Relaxed crystal structures

CsMnF4 (P4/n), relaxed in r2SCAN:
{"group": "P4/n", "origin": 2, "cell": {"a": 7.957, "c": 6.331}, "sites": [["Cs", "2b", 0.25, 0.75, 0.5], ["Cs", "2c", 0.25, 0.25, 0.4429], ["Mn", "4d", 0, 0, 0], ["F", "8g", 0.2327, -0.0029, 0.0483], ["F", "8g", -0.0326, -0.0243, 0.2841]]}

CuFeF4 (C2/m), relaxed in r2SCAN:
{"group": "C2/m", "cell": {"a": 6.687, "b": 6.55, "c": 3.233, "beta": 93.89}, "sites": [["Cu", "2a", 0, 0, 0], ["Fe", "2d", 0, 0.5, 0.5], ["F", "4g", 0, 0.3023, 0], ["F", "4i", 0.2097, 0, 0.4612]]}

MnCrF4 (I4/mcm), relaxed in r2SCAN:
{"group": "I4/mcm", "cell": {"a": 5.215, "c": 10.361}, "sites": [["Cr", "4d", 0, 0.5, 0], ["Mn", "4a", 0, 0, 0.25], ["F", "16l", 0.1907, 0.6907, 0.1337]]}

CuFeF4 (I4/mcm), relaxed in r2SCAN:
{"group": "I4/mcm", "cell": {"a": 5.059, "c": 10.045}, "sites": [["Cu", "4d", 0, 0.5, 0], ["Fe", "4a", 0, 0, 0.25], ["F", "16l", 0.1907, 0.6907, 0.137]]}

CuMnF4 (P21/c), relaxed in r2SCAN:
{"group": "P2_1/c", "cell": {"a": 5.578, "b": 4.746, "c": 5.887, "beta": 110.33}, "sites": [["Cu", "2a", 0, 0, 0], ["Mn", "2d", 0.5, 0, 0.5], ["F", "4e", 0.1647, 0.2848, -0.1168], ["F", "4e", 0.3346, -0.1905, 0.1528]]}

CuMnF4 (P-1), relaxed in r2SCAN:
{"group": "P-1", "cell": {"a": 4.772, "b": 5.828, "c": 5.232, "alpha": 93.8, "beta": 91.4, "gamma": 87.45}, "sites": [["Cu", "2i", 0.5007, 0.6519, 0.2456], ["Mn", "2i", -0.0018, 0.1575, 0.2561], ["F", "2i", 0.2699, 0.3617, 0.4496], ["F", "2i", 0.2327, 0.8695, 0.4147], ["F", "2i", 0.7233, 0.3882, 0.0743], ["F", "2i", 0.7762, 0.8934, 0.0729]]}
